Relaxed structures from a DFT study of these cases:
- Mo(CO)6 adsorbed on a full inhibitor layer of benzenethiol (bound by PhSH → C6H5* + S* + ½ H2; 2.0 per nm²) on bare W(110)
- the reaction [S]* + Mo(CO)6 → [S]Mo(CO)5* + CO at a full inhibitor layer of benzenethiol (bound by PhSH → C6H5* + S* + ½ H2; 2.0 per nm²) on bare W(110)
- the reaction Mo(CO)6 → Mo(CO)5* + CO* at a full inhibitor layer of benzenethiol (bound by PhSH → C6H5* + S* + ½ H2; 2.0 per nm²) on bare W(110)
- Mo(CO)6 adsorbed on a full inhibitor layer of benzenethiol (bound by PhSH → C6H5* + S* + ½ H2; 2.0 per nm²), less one molecule per cell, on bare W(110)
- the reaction Mo(CO)6 → Mo(CO)5* + CO* at a full inhibitor layer of benzenethiol (bound by PhSH → C6H5* + S* + ½ H2; 2.0 per nm²), less one molecule per cell, on bare W(110)

They can include metastable forms and reference structures, such as a clean host or a free molecule. Learned potentials proposed many of the starting structures, and made any amorphous part.

A slab (C18H10MoO6S2W84), relaxed in r2SCAN+rVV10 with the first 42 atoms held:
121
Lattice="12.9382 0 0 -5.9863 11.47 0 0 0 27.5" pbc="T T F"
W 3.862 0.273 6
W 11.586 0.819 6
W 6.373 1.365 6
W 1.159 1.912 6
W 8.883 2.458 6
W 3.669 3.004 6
W -1.545 3.55 6
W 6.179 4.096 6
W 0.965 4.643 6
W 8.69 5.189 6
W 3.476 5.735 6
W -1.738 6.281 6
W 5.986 6.827 6
W 0.772 7.374 6
W 8.497 7.92 6
W 3.283 8.466 6
W -1.931 9.012 6
W 5.793 9.558 6
W 0.579 10.104 6
W -4.635 10.651 6
W 3.09 11.197 6
W 0 0 8.235
W 7.724 0.546 8.235
W 2.51 1.092 8.235
W 10.235 1.639 8.235
W 5.021 2.185 8.235
W -0.193 2.731 8.235
W 7.531 3.277 8.235
W 2.317 3.823 8.235
W 10.042 4.37 8.235
W 4.828 4.916 8.235
W -0.386 5.462 8.235
W 7.338 6.008 8.235
W 2.124 6.554 8.235
W -3.09 7.101 8.235
W 4.635 7.647 8.235
W -0.579 8.193 8.235
W 7.145 8.739 8.235
W 1.931 9.285 8.235
W -3.283 9.832 8.235
W 4.441 10.378 8.235
W -0.772 10.924 8.235
W 8.894 2.448 10.449
W 3.684 3.018 10.438
W 0.759 7.371 10.447
W -4.63 10.659 10.426
W 3.108 11.198 10.447
W 3.861 0.283 10.482
W 11.601 0.827 10.472
W 6.369 1.349 10.487
W 1.167 1.916 10.484
W -1.54 3.542 10.474
W 6.193 4.104 10.459
W 0.964 4.655 10.488
W 8.678 5.17 10.468
W 3.462 5.743 10.473
W -1.757 6.283 10.46
W 5.964 6.822 10.501
W 8.478 7.908 10.489
W 3.266 8.47 10.48
W -1.933 9.01 10.456
W 5.789 9.558 10.485
W 0.585 10.108 10.486
W 2.543 1.117 12.609
W 7.538 3.232 12.618
W 7.187 8.811 12.629
W 1.943 9.27 12.584
W -3.266 9.856 12.647
W 0.008 0.004 12.658
W 7.745 0.536 12.686
W 10.257 1.608 12.672
W 5.011 2.174 12.71
W -0.172 2.801 12.742
W 2.356 3.774 12.666
W 10.009 4.383 12.72
W 4.744 4.911 12.702
W -0.441 5.503 12.653
W 2.104 6.575 12.675
W -3.123 7.058 12.662
W 4.644 7.672 12.709
W -0.582 8.222 12.667
W 4.409 10.358 12.745
W 7.347 5.971 12.836
W -0.811 10.929 12.843
C 6.542 1.776 14.116
C 3.7 5.849 14.108
C 8.33 4.68 14.202
C 12.03 1.588 14.297
C -2.449 8.163 14.32
S 0.794 4.393 14.379
S 6.357 7.557 14.421
O 7.214 0.759 14.657
O 9.522 4.539 14.741
C -0.066 0.506 14.833
C 10.651 1.606 14.835
C -1.056 8.076 14.804
C -3.223 9.328 14.791
Mo 6.342 3.811 14.945
O 2.978 6.479 14.89
C -0.355 9.308 14.976
C -2.517 10.548 14.971
C -1.073 10.564 15.013
C 4.833 10.611 15.022
C 10.059 0.345 15.079
C 6.273 10.732 15.052
H 0.904 0.739 15.258
H 10.242 2.505 15.283
H -0.695 7.171 15.278
H -4.187 9.173 15.256
H 0.658 9.308 15.373
H -3.018 11.427 15.372
H 9.055 0.302 15.475
H 4.395 9.717 15.453
H 6.836 9.92 15.49
H -0.592 11.401 15.502
C 4.64 3.109 15.787
O 3.695 2.689 16.291
C 7.468 2.96 16.338
C 6.214 5.302 16.35
O 8.163 2.435 17.087
O 6.136 5.997 17.255

A slab (C18H10MoO6S2W84), relaxed in r2SCAN+rVV10 with the first 42 atoms held:
121
Lattice="12.9382 0 0 -5.9863 11.47 0 0 0 27.5" pbc="T T F"
W 3.862 0.273 6
W 11.586 0.819 6
W 6.373 1.365 6
W 1.159 1.912 6
W 8.883 2.458 6
W 3.669 3.004 6
W -1.545 3.55 6
W 6.179 4.096 6
W 0.965 4.643 6
W 8.69 5.189 6
W 3.476 5.735 6
W -1.738 6.281 6
W 5.986 6.827 6
W 0.772 7.374 6
W 8.497 7.92 6
W 3.283 8.466 6
W -1.931 9.012 6
W 5.793 9.558 6
W 0.579 10.104 6
W -4.635 10.651 6
W 3.09 11.197 6
W 0 0 8.235
W 7.724 0.546 8.235
W 2.51 1.092 8.235
W 10.235 1.639 8.235
W 5.021 2.185 8.235
W -0.193 2.731 8.235
W 7.531 3.277 8.235
W 2.317 3.823 8.235
W 10.042 4.37 8.235
W 4.828 4.916 8.235
W -0.386 5.462 8.235
W 7.338 6.008 8.235
W 2.124 6.554 8.235
W -3.09 7.101 8.235
W 4.635 7.647 8.235
W -0.579 8.193 8.235
W 7.145 8.739 8.235
W 1.931 9.285 8.235
W -3.283 9.832 8.235
W 4.441 10.378 8.235
W -0.772 10.924 8.235
W 8.871 2.462 10.447
W 3.697 3.003 10.45
W 8.706 5.182 10.438
W -1.747 6.301 10.443
W -4.647 10.646 10.443
W 3.849 0.267 10.477
W 11.59 0.832 10.483
W 6.37 1.339 10.485
W 1.162 1.914 10.51
W -1.534 3.543 10.488
W 6.188 4.107 10.478
W 0.969 4.641 10.477
W 3.48 5.734 10.5
W 5.983 6.83 10.473
W 0.78 7.357 10.461
W 8.485 7.927 10.493
W 3.264 8.487 10.461
W -1.936 9.009 10.466
W 5.794 9.558 10.496
W 0.573 10.093 10.468
W 3.087 11.213 10.468
W 7.732 0.531 12.608
W 2.547 1.106 12.614
W 5.024 2.223 12.611
W 7.535 3.273 12.601
W 10.041 4.374 12.599
W -0.459 5.489 12.631
W 7.399 5.975 12.647
W 4.551 7.658 12.646
W 1.912 9.28 12.6
W 10.251 1.644 12.694
W 2.432 3.799 12.67
W 4.856 4.912 12.693
W 2.11 6.546 12.659
W -3.116 7.03 12.712
W -0.594 8.222 12.673
W 7.122 8.722 12.669
W -3.298 9.828 12.654
W 6.937 11.455 12.678
W -0.124 2.803 12.802
W 4.393 10.357 12.773
W -0.759 10.958 12.802
C -2.434 8.211 14.341
C 12.077 1.569 14.365
S 0.992 4.703 14.364
S 6.004 6.873 14.375
C -0.139 0.367 14.834
C 10.68 1.67 14.839
C -1.038 8.14 14.82
C -3.18 9.412 14.787
C -2.443 10.636 14.898
C 9.937 0.46 14.96
C -0.317 9.358 14.971
C -0.993 10.636 14.981
C 4.618 10.646 14.978
C 6.064 10.635 14.966
H 3.046 0.056 15.278
H 0.831 0.461 15.304
H 8.915 0.495 15.335
H 10.323 2.578 15.309
H -0.652 7.228 15.26
H -4.125 9.302 15.307
H 0.701 9.329 15.356
H 6.547 9.74 15.354
H 4.107 9.809 15.441
H -0.513 11.468 15.486
O 6.868 3.711 16.048
O 3.018 6.876 16.211
O 2.509 2.207 16.375
C 5.918 4.007 16.608
C 3.508 5.97 16.705
C 3.15 3.022 16.856
Mo 4.3 4.425 17.82
C 5.457 5.821 18.785
C 4.992 2.963 19.075
C 2.771 4.739 19.147
O 6.102 6.601 19.311
O 5.365 2.155 19.791
O 1.93 4.9 19.902
